Relaxed surfaces of ZrSb2Cu (Pmmn)

Miller indices refer to the conventional cell with roughly a = 3.9 Å, b = 3.9 Å, c = 11.1 Å. A slab's termination, or an adsorbate's site, needn't be the most stable one. Unless it was free, the lattice is the bulk crystal's, which may come from another functional.

A (001) slab (2 Cu, 4 Sb and 2 Zr atoms), relaxed in r2SCAN:
8
Lattice="3.8092 0 0 0 3.8991 0 0 0 23.9787" pbc="T T F"
Sb 2.857 0.975 7.551
Cu 0.952 2.924 7.633
Zr 2.857 2.924 9.849
Sb 0.952 0.975 10.992
Sb 2.857 2.924 12.986
Zr 0.952 0.975 14.13
Cu 2.857 0.975 16.345
Sb 0.952 2.924 16.428
